Relaxed structures: Fm-3m Al(100) on P-3m1 Nd2O2Se(01-11)

8 cells of Al(100) on 2 of Nd2O2Se(01-11), with [001] along [2-1-10]; the film is strained by +0.3% and −1.6% in the plane and +0.9% along its normal. The learned potential PET-MAD placed the film on the substrate, for up to three pairs of terminations. DFT then relaxed up to 6 Å on each side of the interface, with the rest of the substrate held and the rest of the film rigid, and the same atoms of each slab alone.

The interface (48 Al, 24 Nd, 24 O and 12 Se atoms), relaxed in r2SCAN+rVV10:
108
Lattice="3.9906 0 0 0 15.6548 0 0 0 43.2" pbc="T T F"
O 3.988 3.271 6.74
O 1.993 11.098 6.74
Nd 1.99 2.199 7.314
Se 1.993 7.625 7.257
Nd 3.985 10.026 7.314
Se 3.988 15.452 7.257
Nd 3.988 5.339 7.708
Nd 1.992 13.166 7.708
O 1.995 4.311 8.506
O 3.99 12.139 8.506
O 1.994 1.683 9.687
O 3.989 9.511 9.687
Nd 3.986 0.613 10.469
Nd 1.991 8.44 10.469
Se 3.989 6.133 10.64
Se 1.993 13.96 10.64
Nd 1.994 3.806 10.824
Nd 3.989 11.633 10.824
O 0 2.727 11.609
O 1.995 10.554 11.609
O 0 0.127 12.897
O 1.995 7.954 12.897
Nd 0 6.903 13.664
Nd 1.995 14.73 13.664
Se 1.995 4.578 13.804
Se 0 12.405 13.804
Nd 0 2.252 13.943
Nd 1.995 10.079 13.943
O 1.995 1.201 14.71
O 0 9.028 14.71
O 0 6.428 15.998
O 1.995 14.256 15.998
Nd 1.995 5.377 16.765
Nd 0 13.204 16.765
Se 0 3.052 16.904
Se 1.995 10.879 16.904
Nd 1.995 0.726 17.044
Nd 0 8.554 17.044
O 1.995 7.502 17.811
O 0 15.33 17.811
O 1.996 4.911 19.099
O 0.001 12.693 19.09
Nd 0.001 3.844 19.85
Nd 1.997 11.649 19.884
Se 1.997 1.53 19.987
Se 0.001 9.344 20.126
Nd 0.001 14.843 20.11
Nd 1.996 7.022 20.163
O 1.997 13.793 20.847
O 0.001 5.967 20.928
O 0.002 3.338 22.154
O 1.998 11.244 22.283
Nd 1.998 2.22 22.924
Se 0.002 0.01 23.001
Nd 0.003 5.407 23.233
Se 1.998 7.802 23.202
Nd 0.002 10.273 23.165
Nd 1.998 13.446 23.169
O 1.998 4.339 23.995
O 0.003 12.567 24.061
Al 2 3.872 25.781
Al 2 7.514 25.797
Al 0.004 13.121 25.83
Al 0.005 1.75 26.047
Al 2 15.243 26.113
Al 2 11.158 26.225
Al 0.004 9.314 26.33
Al 0.004 5.732 26.424
Al 2.001 1.631 28.096
Al 0.005 3.542 28.126
Al 2.001 13.338 28.106
Al 0.005 15.285 28.055
Al 0.005 11.416 28.184
Al 2.001 5.513 28.255
Al 2.001 9.391 28.296
Al 0.005 7.49 28.368
Al 0.006 1.57 30.202
Al 2.001 3.513 30.191
Al 2.001 11.415 30.236
Al 0.006 13.388 30.18
Al 2.001 15.32 30.202
Al 0.006 5.459 30.291
Al 2.001 7.443 30.279
Al 0.006 9.483 30.294
Al 2.001 1.6 32.293
Al 0.006 3.557 32.293
Al 2.001 5.513 32.293
Al 0.006 7.47 32.293
Al 2.001 9.427 32.293
Al 0.006 11.384 32.293
Al 2.001 13.341 32.293
Al 0.006 15.298 32.293
Al 0.005 1.599 34.317
Al 2 3.556 34.317
Al 0.005 5.513 34.317
Al 2 7.47 34.317
Al 0.005 9.427 34.317
Al 2 11.383 34.317
Al 0.005 13.34 34.317
Al 2 15.297 34.317
Al 2.002 1.598 36.356
Al 0.007 3.555 36.356
Al 2.002 5.512 36.356
Al 0.007 7.468 36.356
Al 2.002 9.425 36.356
Al 0.007 11.382 36.356
Al 2.002 13.339 36.356
Al 0.007 15.296 36.356

The slab of P-3m1 Nd2O2Se(01-11) alone (24 Nd, 24 O and 12 Se atoms), relaxed in r2SCAN+rVV10:
60
Lattice="3.9906 0 0 0 15.6548 0 0 0 30.72" pbc="T T F"
O 3.988 3.271 6.732
O 1.993 11.098 6.732
Se 1.993 7.625 7.248
Se 3.988 15.452 7.248
Nd 1.99 2.199 7.305
Nd 3.985 10.026 7.305
Nd 3.988 5.339 7.7
Nd 1.992 13.166 7.7
O 1.995 4.311 8.498
O 3.99 12.139 8.498
O 1.994 1.683 9.679
O 3.989 9.511 9.679
Nd 3.986 0.613 10.461
Nd 1.991 8.44 10.461
Se 3.989 6.133 10.632
Se 1.993 13.96 10.632
Nd 1.994 3.806 10.815
Nd 3.989 11.633 10.815
O 0 2.727 11.601
O 1.995 10.554 11.601
O 0 0.127 12.889
O 1.995 7.954 12.889
Nd 0 6.903 13.656
Nd 1.995 14.73 13.656
Se 1.995 4.578 13.795
Se 0 12.405 13.795
Nd 0 2.252 13.935
Nd 1.995 10.079 13.935
O 1.995 1.201 14.701
O 0 9.028 14.701
O 0 6.428 15.99
O 1.995 14.256 15.99
Nd 1.995 5.377 16.756
Nd 0 13.204 16.756
Se 0 3.052 16.896
Se 1.995 10.879 16.896
Nd 1.995 0.726 17.036
Nd 0 8.554 17.036
O 1.995 7.502 17.802
O 0 15.33 17.802
O 1.996 4.921 19.094
O 0 12.749 19.094
Nd 0 3.863 19.823
Nd 1.996 11.69 19.823
Se 1.996 1.522 19.979
Se 0 9.349 19.979
Nd 1.996 7.03 20.187
Nd 0 14.858 20.187
O 0 5.973 20.932
O 1.996 13.8 20.932
O 0.001 3.318 22.083
O 1.996 11.146 22.083
Nd 1.996 2.306 22.845
Nd 0.001 10.134 22.845
Nd 0.001 5.411 23.226
Nd 1.996 13.238 23.226
Se 0.001 0.016 23.291
Se 1.996 7.843 23.291
O 1.996 4.375 23.802
O 0.001 12.202 23.802

The strained slab of Fm-3m Al(100) alone (48 Al atoms), relaxed in r2SCAN+rVV10:
48
Lattice="3.9906 0 0 0 15.6548 0 0 0 24" pbc="T T F"
Al 0.029 1.542 6.924
Al 2.024 3.498 6.926
Al 0.029 5.457 6.923
Al 2.024 7.413 6.923
Al 0.029 9.37 6.923
Al 2.024 11.327 6.924
Al 0.029 13.283 6.923
Al 2.024 15.24 6.924
Al 2.022 1.543 8.961
Al 0.027 3.5 8.962
Al 2.022 5.457 8.961
Al 0.027 7.414 8.961
Al 2.022 9.371 8.961
Al 0.027 11.327 8.961
Al 2.022 13.284 8.961
Al 0.027 15.241 8.962
Al 0.026 1.542 10.984
Al 2.021 3.499 10.984
Al 0.026 5.456 10.984
Al 2.021 7.413 10.984
Al 0.026 9.37 10.984
Al 2.021 11.326 10.984
Al 0.026 13.283 10.984
Al 2.021 15.24 10.984
Al 2.021 1.542 13.013
Al 0.025 3.499 13.013
Al 2.021 5.456 13.013
Al 0.025 7.413 13.013
Al 2.021 9.37 13.013
Al 0.025 11.327 13.013
Al 2.021 13.284 13.013
Al 0.025 15.241 13.013
Al 0.025 1.542 15.037
Al 2.02 3.499 15.037
Al 0.025 5.456 15.037
Al 2.02 7.413 15.037
Al 0.025 9.369 15.037
Al 2.02 11.326 15.037
Al 0.025 13.283 15.037
Al 2.02 15.24 15.037
Al 2.022 1.541 17.077
Al 0.027 3.498 17.077
Al 2.022 5.454 17.077
Al 0.027 7.411 17.077
Al 2.022 9.368 17.077
Al 0.027 11.325 17.077
Al 2.022 13.282 17.077
Al 0.027 15.239 17.077
